Relaxed point defects in ScHf5 (P-62m)

Each is one defect in a periodic cell, named by the atoms that it adds and removes. Nearby atoms may have rearranged, and its site needn't be the most stable one. Unless it was free, the lattice is the bulk crystal's, which may come from another functional.

One Sc vacancy (Hf40Sc7), relaxed in r2SCAN:
47
Lattice="0 0 10.0705 5.568 9.644 0 -11.1359 0 0" pbc="T T T"
Sc -5.579 0 0
Hf -8.38 1.631 0
Hf -2.791 1.571 0
Hf -5.568 3.215 0
Hf 0.035 3.203 0
Sc -2.778 4.812 0
Sc 2.79 4.832 0
Hf -5.533 6.441 0
Hf 0 6.429 0
Hf -2.812 8.013 0
Hf 2.777 8.073 0
Hf -9.288 0 2.501
Hf -3.691 0 2.523
Hf -6.527 1.638 2.512
Hf -0.924 1.601 2.501
Hf -3.723 3.172 2.512
Hf 1.845 3.196 2.523
Hf -6.454 4.834 2.512
Hf -0.886 4.81 2.512
Hf -3.723 6.448 2.523
Hf 1.845 6.472 2.512
Hf -0.959 8.006 2.512
Hf 4.644 8.043 2.501
Sc -5.564 0 5.035
Sc 0 0 5.035
Hf -8.363 1.594 5.035
Hf -2.767 1.605 5.035
Hf -5.568 3.215 5.035
Hf -0.006 3.199 5.035
Sc -2.786 4.825 5.035
Sc 2.782 4.819 5.035
Hf -5.574 6.445 5.035
Hf 0 6.429 5.035
Hf -2.795 8.05 5.035
Hf 2.801 8.039 5.035
Hf -3.691 0 7.547
Hf 1.845 3.196 7.547
Hf -3.723 6.448 7.547
Hf -9.288 0 7.569
Hf -6.527 1.638 7.558
Hf -0.924 1.601 7.569
Hf -3.723 3.172 7.558
Hf -6.454 4.834 7.558
Hf -0.886 4.81 7.558
Hf 1.845 6.472 7.558
Hf -0.959 8.006 7.558
Hf 4.644 8.043 7.569

One Hf vacancy (Hf39Sc8, net moment 0.4 μB), relaxed in r2SCAN:
47
Lattice="0 0 10.0705 5.568 9.644 0 -11.1359 0 0" pbc="T T T"
Sc -5.545 0.047 0.01
Hf -8.294 1.621 0.015
Hf -5.533 3.215 0.015
Hf 0.055 3.229 0.004
Hf -5.533 6.432 0.004
Hf 0.034 6.447 0.007
Hf 2.826 8.059 0.007
Hf -3.594 0.042 2.519
Hf -0.877 1.635 2.519
Hf -3.635 3.158 2.519
Hf -9.254 3.253 2.519
Hf -0.862 4.823 2.519
Hf -6.467 4.862 2.519
Hf -3.686 6.443 2.519
Hf 1.881 6.473 2.519
Hf -6.455 8.023 2.519
Hf -0.948 7.999 2.519
Hf -3.626 9.593 2.519
Sc -11.081 0.009 5.04
Sc -5.545 0.047 5.027
Hf -8.294 1.621 5.022
Hf -2.725 1.622 5.04
Hf -5.533 3.215 5.022
Hf 0.055 3.229 5.033
Sc -2.744 4.823 5.04
Hf -5.533 6.432 5.033
Hf 0.034 6.447 5.03
Hf -2.751 8.037 5.04
Hf 2.826 8.059 5.03
Sc -8.313 4.842 5.053
Hf -9.195 0.033 7.554
Hf -3.643 0.016 7.554
Hf -6.486 1.677 7.554
Hf -0.904 1.654 7.554
Hf -9.25 3.182 7.554
Hf -3.708 3.201 7.554
Hf -6.408 4.824 7.554
Hf -0.851 4.838 7.554
Hf -3.689 6.475 7.554
Hf 1.879 6.476 7.554
Hf -6.473 8.021 7.554
Hf -0.901 8.028 7.554
Sc -11.081 0.009 10.068
Hf -2.725 1.622 10.067
Sc -8.313 4.842 10.055
Sc -2.744 4.823 10.068
Hf -2.751 8.037 10.067

Cu in place of one Sc atom (CuHf40Sc7), relaxed in r2SCAN:
48
Lattice="0 0 10.0705 5.568 9.644 0 -11.1359 0 0" pbc="T T T"
Cu -11.132 0.001 0.011
Sc -5.59 0.003 0.001
Hf -8.404 1.622 0.003
Hf -2.763 1.553 0.002
Hf -5.564 3.217 0.001
Hf 0.045 3.174 0.003
Sc -8.332 4.849 0.001
Sc -2.765 4.802 0.001
Hf 0.005 6.431 0.001
Hf -5.522 6.475 0.003
Hf -2.836 8.026 0.003
Hf 2.804 8.096 0.003
Hf -9.309 0.003 2.477
Hf -3.706 0.004 2.53
Hf -6.524 1.644 2.512
Hf -0.905 1.58 2.478
Hf -9.275 3.217 2.529
Hf -3.719 3.172 2.511
Hf -6.444 4.837 2.512
Hf -0.877 4.813 2.512
Hf -3.707 6.433 2.53
Hf 1.849 6.479 2.512
Hf -0.956 8.007 2.511
Hf -6.472 8.07 2.476
Sc -11.13 0.002 5.039
Sc -5.565 0.002 5.038
Hf -8.36 1.595 5.038
Hf -2.759 1.607 5.037
Hf -5.562 3.218 5.038
Hf -0.001 3.198 5.037
Sc -8.347 4.827 5.038
Sc -2.78 4.822 5.038
Hf 0.005 6.433 5.038
Hf -5.57 6.452 5.037
Hf 2.81 8.044 5.037
Hf -2.791 8.055 5.038
Hf -3.705 0.004 7.545
Hf -9.276 3.216 7.545
Hf -3.707 6.435 7.545
Hf -9.307 0.003 7.592
Hf -6.526 1.645 7.562
Hf -0.906 1.582 7.591
Hf -3.72 3.169 7.563
Hf -6.442 4.838 7.562
Hf -0.875 4.812 7.562
Hf 1.848 6.481 7.562
Hf -0.958 8.005 7.563
Hf -6.474 8.069 7.593

Cu in place of one Hf atom (CuHf39Sc8), relaxed in r2SCAN:
48
Lattice="0 0 10.0705 5.568 9.644 0 -11.1359 0 0" pbc="T T T"
Hf -8.375 1.577 0.04
Hf -2.767 1.615 0.008
Hf -5.568 3.201 0.007
Sc -2.794 4.838 0.001
Sc 2.774 4.812 0.001
Hf 0 6.449 0.006
Hf 2.802 8.034 0.009
Hf -2.806 8.073 0.04
Sc -11.068 0.003 0.056
Cu -9.198 0.005 2.521
Hf -3.648 0.003 2.519
Hf -6.482 1.592 2.52
Hf -0.901 1.676 2.52
Hf -3.726 3.2 2.52
Hf 1.788 3.183 2.52
Hf -6.487 4.795 2.519
Hf -0.92 4.855 2.519
Hf 1.842 6.45 2.52
Hf -3.78 6.467 2.52
Hf -6.468 7.974 2.52
Hf -0.914 8.057 2.521
Sc -11.068 0.003 4.981
Hf -8.375 1.577 4.997
Hf -2.767 1.615 5.03
Hf -5.567 3.201 5.032
Hf -0.013 3.25 5.044
Sc -2.793 4.838 5.038
Sc 2.775 4.812 5.037
Hf -5.581 6.4 5.044
Hf 0.001 6.449 5.032
Hf 2.802 8.035 5.03
Hf -2.807 8.073 4.997
Sc -5.536 0.003 5.057
Hf -9.231 0.002 7.555
Hf -3.666 0.003 7.555
Hf -6.53 1.641 7.556
Hf -0.929 1.627 7.555
Hf -9.281 3.168 7.556
Hf -3.723 3.184 7.555
Hf -6.456 4.821 7.555
Hf -0.889 4.829 7.555
Hf -3.713 6.482 7.556
Hf 1.845 6.465 7.555
Hf -6.497 8.023 7.555
Hf -0.962 8.009 7.556
Sc -5.536 0.003 10.052
Hf -0.013 3.25 10.065
Hf -5.581 6.4 10.065

One interstitial O atom (Hf40OSc8), relaxed in r2SCAN with the lattice free:
49
Lattice="-0.0014 0.0025 10.0864 5.5676 9.6444 0.0016 -5.5685 9.6449 0.0032" pbc="T T T"
O 0.928 17.678 1.242
Hf -0.901 4.82 2.499
Hf 1.841 6.457 2.496
Hf -0.936 8.007 2.507
Hf 4.631 8.023 2.503
Hf -3.698 9.644 2.504
Hf 1.887 9.64 2.493
Hf -0.947 11.277 2.498
Hf 4.621 11.282 2.518
Hf -3.726 12.829 2.495
Hf 1.842 12.833 2.501
Hf -0.901 14.457 2.508
Hf 1.845 16.089 2.521
Hf 0.001 3.221 5.016
Sc 2.779 4.823 5.014
Hf 0 6.427 5.009
Hf -2.785 8.041 4.998
Hf 2.773 8.039 5.005
Sc -0.001 9.648 5.016
Sc 5.565 9.647 5.023
Hf -2.783 11.261 5.006
Hf 2.776 11.252 5.017
Hf 0 12.857 5.011
Sc 2.786 14.459 5.022
Hf -0.006 16.076 5
Hf 1.838 3.187 7.527
Hf -0.889 4.819 7.532
Hf 1.833 6.454 7.527
Hf -0.938 8.005 7.537
Hf 4.616 8.004 7.536
Hf -3.674 9.648 7.538
Hf 1.886 9.645 7.529
Hf -0.94 11.283 7.529
Hf 4.621 11.281 7.544
Hf 1.837 12.823 7.533
Hf -0.898 14.458 7.539
Hf 1.836 16.106 7.547
Hf -0.004 6.431 10.048
Hf -2.796 8.044 10.035
Hf 2.77 8.034 10.037
Sc -0.004 9.644 10.045
Hf -2.777 11.261 10.039
Hf -0.001 12.862 10.05
Sc -2.784 14.469 10.047
Sc 2.785 14.462 10.037
Hf -0.003 16.087 10.037
Hf -0.001 3.209 10.054
Hf 2.787 11.249 10.055
Sc 0.007 19.274 10.056

One interstitial B atom (BHf60Sc12), relaxed in r2SCAN with the lattice free:
73
Lattice="5.5738 -9.6549 -0.005 11.1483 0.0004 0.005 0.0068 0.0117 15.173" pbc="T T T"
Sc 5.589 -9.633 0.033
Hf 8.368 -8.052 0.005
Hf 13.941 -8.045 0.011
Hf 11.159 -6.461 0.014
Hf 5.568 -6.436 0.005
Sc 8.361 -4.831 0.04
Sc 13.933 -4.837 0.013
Hf 5.551 -3.223 0.014
Hf 11.16 -3.223 0.03
Hf 2.788 -1.605 0.011
Hf 8.355 -1.603 0.03
Sc 5.57 -0.009 0.013
Hf 13.034 -9.651 2.536
Hf 10.202 -8.023 2.529
Hf 15.775 -8.019 2.537
Hf 7.412 -6.475 2.529
Hf 12.991 -6.467 2.533
Hf 4.676 -4.833 2.529
Hf 10.253 -4.836 2.535
Hf 1.851 -3.194 2.536
Hf 7.411 -3.195 2.535
Hf 4.629 -1.64 2.533
Hf 10.204 -1.639 2.543
Hf 1.894 -0.005 2.537
Hf 8.361 -8.051 5.044
Hf 13.937 -8.049 5.047
Hf 11.154 -6.451 5.043
Hf 5.573 -6.441 5.044
Sc 8.357 -4.838 5.05
Hf 5.562 -3.222 5.043
Hf 11.149 -3.224 5.045
Hf 2.786 -1.612 5.047
Hf 8.359 -1.613 5.045
Sc 13.933 -4.835 5.05
Sc 5.572 -0.008 5.05
Sc 11.15 -0.001 5.063
Hf 10.258 -4.844 7.545
Hf 7.402 -3.194 7.545
Hf 13.028 -9.638 7.557
Hf 10.194 -8.03 7.562
Hf 15.77 -8.02 7.573
Hf 7.404 -6.489 7.561
Hf 12.998 -6.47 7.569
Hf 4.674 -4.843 7.562
Hf 1.865 -3.193 7.557
Hf 10.195 -1.655 7.554
Hf 4.623 -1.635 7.569
Hf 1.896 -0.009 7.573
Sc 8.349 -4.852 10.049
Sc 5.582 -9.645 10.085
Hf 8.359 -8.053 10.102
Hf 13.939 -8.048 10.105
Hf 11.167 -6.477 10.084
Hf 5.572 -6.444 10.102
Sc 13.939 -4.835 10.106
Hf 11.179 -3.253 10.059
Hf 5.533 -3.224 10.084
Hf 2.787 -1.609 10.105
Hf 8.319 -1.601 10.059
Sc 5.569 -0.003 10.106
B 9.307 -3.194 11.399
Hf 4.641 -8.014 12.65
Hf 10.206 -8.018 12.645
Hf 13.008 -6.462 12.648
Hf 4.679 -4.827 12.645
Hf 4.626 -1.623 12.648
Hf 13.028 -9.609 12.674
Hf 7.411 -6.477 12.663
Hf 10.282 -4.838 12.691
Hf 1.891 -3.179 12.674
Hf 7.395 -3.171 12.691
Hf 10.234 -1.587 12.742
Hf 1.891 0.01 12.655

One interstitial N atom (Hf60NSc12), relaxed in r2SCAN with the lattice free:
73
Lattice="5.5702 9.6441 0.0003 -5.5702 9.6441 -0.0003 0.0009 0 15.1297" pbc="T T T"
Hf 0.008 3.216 0.008
Sc -2.781 4.821 0.022
Hf -0.001 6.426 0.016
Hf -2.777 8.027 0.021
Hf 2.788 8.033 0.007
Sc -5.561 9.641 0.032
Sc -0.008 9.641 0.018
Hf 2.788 11.249 0.007
Hf -2.777 11.255 0.021
Hf -0.001 12.856 0.016
Sc -2.781 14.461 0.022
Hf 0.008 16.065 0.008
Hf -0.944 1.634 2.53
Hf -0.893 4.821 2.533
Hf -3.727 6.454 2.534
Hf 1.84 6.453 2.54
Hf -0.943 8.005 2.537
Hf -3.675 9.641 2.542
Hf 1.893 9.641 2.534
Hf -0.943 11.277 2.537
Hf -3.727 12.828 2.534
Hf 1.84 12.829 2.54
Hf -0.893 14.461 2.533
Hf -0.944 17.648 2.53
Hf 0.005 3.216 5.042
Sc -2.781 4.818 5.048
Hf 0.002 6.426 5.048
Hf -2.782 8.034 5.05
Hf 2.79 8.034 5.05
Sc 0.004 9.641 5.05
Hf -2.782 11.248 5.05
Hf 2.79 11.247 5.05
Hf 0.002 12.856 5.048
Sc -2.781 14.464 5.048
Hf 0.005 16.066 5.042
Sc -5.566 9.641 5.055
Hf -0.939 1.638 7.566
Hf -0.894 4.825 7.562
Hf -3.723 6.453 7.561
Hf 1.837 6.451 7.573
Hf -0.949 8.001 7.564
Hf -3.678 9.641 7.578
Hf 1.9 9.641 7.574
Hf -0.949 11.281 7.564
Hf -3.723 12.829 7.561
Hf 1.837 12.831 7.573
Hf -0.894 14.457 7.562
Hf -0.939 17.643 7.566
Hf 0.013 3.236 10.076
Sc -2.779 4.817 10.084
Hf -0.001 6.431 10.09
Hf -2.788 8.034 10.093
Hf 2.814 8.057 10.092
Sc -0.015 9.641 10.069
Sc 5.542 9.641 10.106
Hf -2.788 11.248 10.093
Hf 2.814 11.225 10.092
Hf -0.001 12.851 10.09
Sc -2.779 14.465 10.084
Hf 0.013 16.046 10.076
N 3.702 9.641 11.375
Hf -0.9 4.821 12.624
Hf 1.828 6.433 12.638
Hf -3.723 6.454 12.621
Hf -0.943 8.006 12.626
Hf 4.623 8.045 12.613
Hf -3.667 9.641 12.649
Hf 1.885 9.641 12.633
Hf 4.623 11.237 12.613
Hf -0.943 11.275 12.626
Hf -3.723 12.828 12.621
Hf 1.828 12.848 12.638
Hf -0.9 14.46 12.624

One interstitial S atom (Hf60SSc12), relaxed in r2SCAN with the lattice free:
73
Lattice="-5.5782 -9.6618 0.0026 11.1597 -0.0019 -0.0013 -0.0018 -0.003 15.224" pbc="T T T"
Hf -2.774 -8.06 0.019
Hf 2.803 -8.066 0.015
Hf 0.025 -6.501 0.041
Hf 5.57 -6.436 0.018
Sc 2.778 -4.852 0.02
Hf 0.022 -3.234 0.015
Hf 5.521 -3.233 0.04
Hf 2.776 -1.609 0.013
Hf 8.351 -1.602 0.014
Sc 5.572 -0.024 0.019
Sc -5.549 -9.615 0.07
Sc -2.798 -4.851 0.053
Hf 1.847 -6.48 2.549
Hf 4.679 -4.844 2.549
Hf 4.628 -1.644 2.548
Hf 7.468 -0.002 2.549
Hf -0.949 -8.035 2.551
Hf 4.63 -8.026 2.553
Hf -3.742 -6.485 2.552
Hf -0.896 -4.844 2.564
Hf 1.849 -3.199 2.55
Hf 7.416 -3.202 2.562
Hf -0.947 -1.644 2.562
Hf 1.897 -0.007 2.551
Hf 0.005 -3.229 5.04
Hf 8.364 -1.614 5.039
Hf -2.79 -8.062 5.063
Hf 2.792 -8.056 5.056
Hf 0.006 -6.457 5.055
Hf 5.576 -6.451 5.061
Sc -2.793 -4.842 5.062
Sc 2.789 -4.844 5.058
Hf 5.568 -3.228 5.054
Hf 2.791 -1.614 5.054
Sc 0.001 -0.002 5.066
Sc 5.573 -0.01 5.057
Hf 1.868 -9.619 7.561
Hf -0.96 -8.028 7.585
Hf 4.618 -8.033 7.591
Hf -3.763 -6.523 7.572
Hf 1.851 -6.471 7.585
Hf -0.873 -4.86 7.577
Hf 4.691 -4.849 7.583
Hf 1.899 -3.196 7.56
Hf 7.391 -3.19 7.576
Hf -0.946 -1.643 7.58
Hf 4.634 -1.636 7.584
Hf 1.898 -0.021 7.589
Sc -2.844 -4.93 9.975
Hf 0.104 -3.246 9.987
Hf 8.3 -1.537 9.985
Sc -0.011 -9.662 10.123
Hf -2.8 -8.069 10.135
Hf 2.776 -8.054 10.129
Hf 0.014 -6.467 10.107
Hf 5.575 -6.463 10.134
Sc 2.801 -4.844 10.122
Hf 5.556 -3.226 10.106
Hf 2.8 -1.627 10.128
Sc -0.001 -0.006 10.105
S -1.863 -3.232 11.428
Hf -3.695 -9.656 12.71
Hf 1.879 -9.656 12.725
Hf -0.934 -8.047 12.702
Hf 4.648 -8.032 12.709
Hf -3.741 -6.484 12.732
Hf 1.848 -6.493 12.708
Hf 4.662 -4.837 12.701
Hf 1.862 -3.205 12.724
Hf 4.616 -1.65 12.707
Hf -0.861 -4.952 12.84
Hf 7.305 -3.225 12.838
Hf -0.88 -1.529 12.869

One interstitial Li atom (Hf60LiSc12), relaxed in r2SCAN with the lattice free:
73
Lattice="5.5959 9.6816 0 -5.5959 9.6816 0 0 0 15.0888" pbc="T T T"
Hf 0.006 3.194 0.001
Sc -2.788 4.825 0.018
Hf 0.007 6.419 0.018
Hf -2.776 8.044 0.016
Sc 0.023 9.658 0
Hf -2.776 11.271 0.016
Hf 0.007 12.896 0.018
Sc -2.788 14.49 0.018
Hf 0.006 16.121 0.001
Hf -0.889 4.806 2.517
Hf 1.867 6.466 2.517
Hf -0.933 8.018 2.517
Hf -3.694 9.658 2.517
Hf 1.914 9.658 2.517
Hf -0.933 11.297 2.517
Hf 4.657 11.294 2.517
Hf 1.867 12.849 2.517
Hf -3.744 12.852 2.517
Hf -0.889 14.509 2.517
Hf 1.852 16.145 2.517
Hf -0.939 17.703 2.517
Hf 0.006 3.194 5.034
Sc -2.788 4.825 5.017
Hf 0.007 6.419 5.017
Hf -2.776 8.044 5.019
Hf 2.806 8.046 5.041
Sc -5.583 9.658 5.043
Sc 0.023 9.658 5.035
Hf -2.776 11.271 5.019
Hf 2.806 11.269 5.041
Hf 0.007 12.896 5.017
Sc -2.788 14.49 5.017
Hf 0.006 16.121 5.034
Hf -0.911 4.8 7.543
Hf 1.823 6.399 7.508
Hf -3.738 6.487 7.541
Hf -0.909 8.001 7.539
Hf -3.615 9.658 7.507
Hf -0.909 11.314 7.539
Hf -3.738 12.828 7.541
Hf 1.823 12.916 7.508
Hf -0.911 14.515 7.543
Hf 1.92 9.658 7.58
Hf 4.645 11.302 7.561
Hf -0.951 17.694 7.561
Hf -0.007 3.173 10.062
Hf -0.003 6.363 10.062
Hf 2.63 7.726 10.062
Hf -2.709 8.05 10.062
Sc -5.166 9.658 10.062
Sc 0.023 9.658 10.062
Li 3.848 9.658 10.062
Hf -2.709 11.265 10.062
Hf 2.63 11.589 10.062
Hf -0.003 12.952 10.062
Sc -2.818 14.442 10.062
Sc 2.778 14.554 10.062
Hf -0.007 16.143 10.062
Hf 1.92 9.658 12.544
Hf -0.911 4.8 12.581
Hf 1.823 6.399 12.616
Hf -3.738 6.487 12.582
Hf -0.909 8.001 12.584
Hf -3.615 9.658 12.617
Hf -0.909 11.314 12.584
Hf 4.645 11.302 12.562
Hf -3.738 12.828 12.582
Hf 1.823 12.916 12.616
Hf -0.911 14.515 12.581
Hf -0.951 17.694 12.562
Hf 2.806 8.046 15.083
Sc -5.583 9.658 15.081
Hf 2.806 11.269 15.083

One interstitial P atom (Hf60PSc12), relaxed in r2SCAN with the lattice free:
73
Lattice="-5.5793 -9.6636 0 11.1607 -0.0013 0 0 0 15.2403" pbc="T T T"
Hf -2.778 -8.072 0.041
Hf 2.798 -8.082 0.038
Hf 5.563 -6.445 0.041
Sc 2.768 -4.867 0.041
Hf 2.766 -1.621 0.038
Sc 5.566 -0.04 0.041
Sc -5.551 -9.619 0.107
Hf 0.021 -6.522 0.07
Sc -2.806 -4.864 0.091
Hf 0.016 -3.249 0.054
Hf 5.506 -3.246 0.07
Hf 8.343 -1.614 0.054
Hf -0.958 -8.051 2.577
Hf 4.621 -8.039 2.582
Hf -3.751 -6.502 2.576
Hf 1.84 -6.494 2.575
Hf -0.903 -4.86 2.591
Hf 4.671 -4.858 2.577
Hf 1.844 -3.213 2.576
Hf 7.407 -3.216 2.591
Hf -0.954 -1.656 2.591
Hf 4.621 -1.657 2.575
Hf 1.892 -0.021 2.582
Hf 7.46 -0.013 2.576
Hf -2.798 -8.077 5.09
Hf 2.785 -8.07 5.084
Hf -0.001 -6.474 5.084
Hf 5.568 -6.465 5.09
Sc -2.803 -4.859 5.088
Sc 2.782 -4.86 5.086
Hf -0.002 -3.244 5.066
Hf 5.558 -3.241 5.084
Hf 2.783 -1.627 5.084
Hf 8.356 -1.627 5.066
Sc -0.006 -0.014 5.099
Sc 5.565 -0.024 5.086
Hf 1.854 -9.626 7.582
Hf 4.608 -8.051 7.624
Hf -0.971 -8.043 7.615
Hf -3.775 -6.542 7.597
Hf 1.844 -6.482 7.617
Hf -0.884 -4.876 7.593
Hf 4.684 -4.866 7.615
Hf 1.901 -3.211 7.582
Hf 7.383 -3.207 7.593
Hf -0.956 -1.659 7.597
Hf 4.629 -1.648 7.617
Hf 1.888 -0.038 7.624
Sc -2.854 -4.948 9.993
Hf 0.109 -3.271 9.993
Hf 8.277 -1.544 9.993
Hf 0.003 -6.477 10.143
Hf 5.553 -3.239 10.143
Hf -2.812 -8.086 10.168
Hf 2.767 -8.068 10.164
Hf 5.568 -6.481 10.168
Sc 2.798 -4.858 10.16
Hf 2.794 -1.641 10.164
Sc -0.015 -0.03 10.151
Sc 5.558 -0.009 10.16
P -1.859 -3.224 11.47
Hf -0.939 -8.061 12.737
Hf 4.647 -8.042 12.746
Hf 1.844 -6.509 12.742
Hf 4.653 -4.848 12.737
Hf 4.605 -1.661 12.742
Hf 1.876 0 12.746
Hf -3.744 -6.489 12.765
Hf 1.849 -3.214 12.757
Hf 7.456 -0.009 12.757
Hf -0.861 -4.97 12.895
Hf 7.291 -3.233 12.895
Hf -0.874 -1.517 12.946

One interstitial F atom (FHf60Sc12), relaxed in r2SCAN with the lattice free:
73
Lattice="-5.5697 -9.6525 -0.0022 11.1394 0 0.0045 0.0061 0 15.1425" pbc="T T T"
Hf -2.782 -8.04 0.018
Hf 0.003 -6.443 0.015
Hf 5.584 -6.421 0.028
Sc -2.777 -4.829 0.019
Sc 2.793 -4.83 0.022
Hf 0.015 -3.237 0.026
Hf 5.572 -3.216 0.017
Hf 2.788 -1.618 0.02
Sc 0.004 -0.003 0.012
Sc 5.553 -0.003 0.041
Hf -0.943 -8.017 2.542
Hf 4.628 -8.019 2.55
Hf -3.725 -6.466 2.54
Hf 1.844 -6.469 2.538
Hf -0.892 -4.832 2.54
Hf 4.678 -4.827 2.543
Hf 1.845 -3.193 2.542
Hf 7.414 -3.19 2.541
Hf -0.942 -1.64 2.547
Hf 4.627 -1.641 2.544
Hf 1.891 -0.003 2.54
Hf 7.463 -0.003 2.552
Hf 2.787 -8.045 5.044
Hf 0 -6.438 5.046
Sc -2.782 -4.83 5.048
Sc 2.788 -4.829 5.05
Hf 0.002 -3.221 5.05
Hf 5.57 -3.221 5.048
Hf 8.356 -1.614 5.046
Hf -2.782 -8.048 5.051
Hf 5.572 -6.438 5.052
Hf 2.788 -1.611 5.053
Sc 0.001 -0.003 5.053
Sc 5.573 -0.003 5.059
Hf -0.944 -8.014 7.572
Hf 4.625 -8.007 7.59
Hf -3.727 -6.473 7.566
Hf 1.831 -6.451 7.564
Hf -0.896 -4.833 7.567
Hf 4.674 -4.826 7.569
Hf 1.843 -3.186 7.569
Hf 7.4 -3.208 7.566
Hf -0.944 -1.652 7.588
Hf 4.626 -1.645 7.574
Hf 1.907 -0.003 7.569
Hf 7.459 -0.003 7.594
Hf 2.758 -7.992 10.043
Hf 8.327 -1.667 10.045
Sc 0.046 -0.003 10.041
Hf -2.782 -8.051 10.1
Hf 0.009 -6.433 10.092
Hf 5.576 -6.43 10.087
Sc -2.784 -4.833 10.087
Sc 2.786 -4.826 10.089
Hf 0.006 -3.229 10.085
Hf 5.579 -3.226 10.094
Hf 2.788 -1.608 10.102
Sc 5.573 -0.003 10.087
F 9.331 -0.003 11.358
Hf -0.935 -8.028 12.645
Hf 1.85 -6.463 12.644
Hf 7.412 -6.457 12.643
Hf -0.882 -4.828 12.643
Hf 4.687 -4.831 12.645
Hf 1.842 -3.202 12.641
Hf 7.42 -3.196 12.646
Hf 4.635 -1.631 12.647
Hf 4.68 -7.965 12.693
Hf -0.889 -1.694 12.691
Hf 1.898 -0.003 12.653
Hf 7.398 -0.003 12.702
Hf 2.793 -8.041 15.139
Hf 8.363 -1.618 15.141

One interstitial H atom (HHf60Sc12), relaxed in r2SCAN with the lattice free:
73
Lattice="-5.5718 -9.6506 0 11.1435 0 0 0 0 15.1146" pbc="T T T"
Sc 0.002 -9.649 0.002
Hf -2.789 -8.05 0.004
Hf 2.788 -8.042 0.008
Hf 0.013 -6.433 0.004
Hf 5.57 -6.443 0.004
Sc -2.783 -4.825 0.037
Sc 2.79 -4.825 0.002
Hf 0.013 -3.217 0.004
Hf 5.57 -3.207 0.004
Hf 2.788 -1.608 0.008
Hf 8.354 -1.6 0.004
Sc 0.002 -0.001 0.002
Hf 1.891 -9.648 2.522
Hf -0.944 -8.01 2.52
Hf 4.629 -8.016 2.522
Hf -3.732 -6.468 2.522
Hf 1.846 -6.461 2.522
Hf -0.886 -4.825 2.522
Hf 4.682 -4.825 2.52
Hf 1.846 -3.189 2.522
Hf 7.411 -3.182 2.522
Hf -0.944 -1.64 2.52
Hf 4.629 -1.634 2.522
Hf 1.891 -0.002 2.522
Sc 0.002 -9.65 5.038
Hf -2.783 -8.044 5.038
Hf 2.788 -8.042 5.038
Hf 0.004 -6.435 5.038
Hf 5.572 -6.434 5.038
Sc -2.783 -4.825 5.032
Sc 2.789 -4.825 5.038
Hf 0.004 -3.215 5.038
Hf 5.572 -3.216 5.038
Hf 2.788 -1.608 5.038
Hf 8.361 -1.606 5.038
Sc 0.002 0 5.038
Hf -3.734 -6.471 7.55
Hf -0.883 -4.825 7.55
Hf 7.41 -3.179 7.55
Hf 1.891 -9.648 7.553
Hf -0.944 -8.01 7.556
Hf 4.628 -8.015 7.553
Hf 1.846 -6.462 7.553
Hf 4.682 -4.825 7.556
Hf 1.846 -3.188 7.553
Hf -0.944 -1.64 7.556
Hf 4.628 -1.634 7.553
Hf 1.891 -0.002 7.553
Sc -2.783 -4.825 9.993
Sc 0.002 -9.649 10.076
Hf -2.788 -8.046 10.077
Hf 2.788 -8.042 10.071
Hf 0.008 -6.431 10.077
Hf 5.573 -6.44 10.077
Sc 2.79 -4.825 10.076
Hf 0.008 -3.219 10.077
Hf 5.573 -3.21 10.077
Hf 2.788 -1.608 10.071
Hf 8.355 -1.604 10.077
Sc 0.002 -0.001 10.076
Hf 1.889 -9.637 12.595
Hf -0.946 -8.007 12.598
Hf 4.62 -8.023 12.595
Hf -3.758 -6.513 12.597
Hf 1.857 -6.465 12.595
Hf -0.834 -4.825 12.597
Hf 4.686 -4.825 12.598
Hf 1.857 -3.185 12.595
Hf 7.386 -3.137 12.597
Hf -0.946 -1.643 12.598
Hf 4.62 -1.627 12.595
Hf 1.889 -0.013 12.595
H -2.783 -4.825 12.968

One interstitial Co atom (CoHf60Sc12), relaxed in r2SCAN with the lattice free:
73
Lattice="5.5918 9.6559 -0.0064 -5.5922 9.6561 0.0066 -0.0179 0 15.1571" pbc="T T T"
Hf 0 3.245 0.041
Sc -2.795 4.83 0.026
Hf -0.025 6.432 0.026
Hf 2.773 8.038 0.02
Hf -2.813 8.052 0.004
Sc -0.015 9.653 0.025
Hf -2.813 11.254 0.004
Hf 2.773 11.267 0.02
Hf -0.026 12.874 0.025
Sc -2.796 14.475 0.027
Hf -0.001 16.062 0.04
Sc 5.586 9.652 0.061
Hf 1.835 3.186 2.533
Hf 1.832 6.453 2.539
Hf -0.959 8.018 2.532
Hf 4.632 8.013 2.542
Hf -3.706 9.653 2.521
Hf -0.96 11.289 2.531
Hf 4.632 11.293 2.543
Hf 1.833 12.852 2.538
Hf 1.835 16.119 2.533
Hf -0.917 4.822 2.551
Hf 1.88 9.653 2.554
Hf -0.917 14.484 2.55
Hf -0.007 6.428 5.044
Hf -2.788 8.029 5.036
Hf 2.787 8.044 5.04
Hf -2.789 11.277 5.036
Hf 2.787 11.262 5.04
Hf -0.007 12.878 5.043
Hf -0.009 3.216 5.066
Sc -2.802 4.833 5.066
Sc -5.594 9.653 5.073
Sc -0.011 9.653 5.067
Sc -2.802 14.473 5.066
Hf -0.009 16.091 5.066
Hf 1.804 6.428 7.545
Hf -3.575 9.653 7.481
Hf 1.804 12.878 7.544
Hf -0.918 4.815 7.595
Hf -3.773 6.498 7.591
Hf -0.932 7.985 7.568
Hf 4.603 7.986 7.558
Hf 1.887 9.653 7.579
Hf -0.933 11.321 7.567
Hf 4.603 11.32 7.558
Hf -3.773 12.807 7.591
Hf -0.917 14.492 7.594
Sc -5.221 9.652 9.821
Hf 2.688 7.906 10.035
Hf 2.687 11.4 10.034
Sc 2.761 4.803 10.103
Hf -0.011 6.395 10.117
Hf -2.721 8.036 10.11
Sc -0.028 9.652 10.105
Hf -2.722 11.268 10.11
Hf -0.011 12.912 10.116
Sc 2.761 14.502 10.103
Hf -0.031 16.136 10.149
Hf -0.031 3.168 10.15
Co 4.017 9.655 11.047
Hf 1.829 3.185 12.641
Hf -3.734 9.652 12.584
Hf 1.829 16.12 12.64
Hf -0.989 1.684 12.74
Hf -0.932 4.834 12.654
Hf 1.79 6.421 12.684
Hf -0.954 8.021 12.651
Hf 1.908 9.653 12.682
Hf -0.954 11.285 12.652
Hf 1.79 12.883 12.683
Hf -0.932 14.472 12.652
Hf -0.989 17.623 12.738
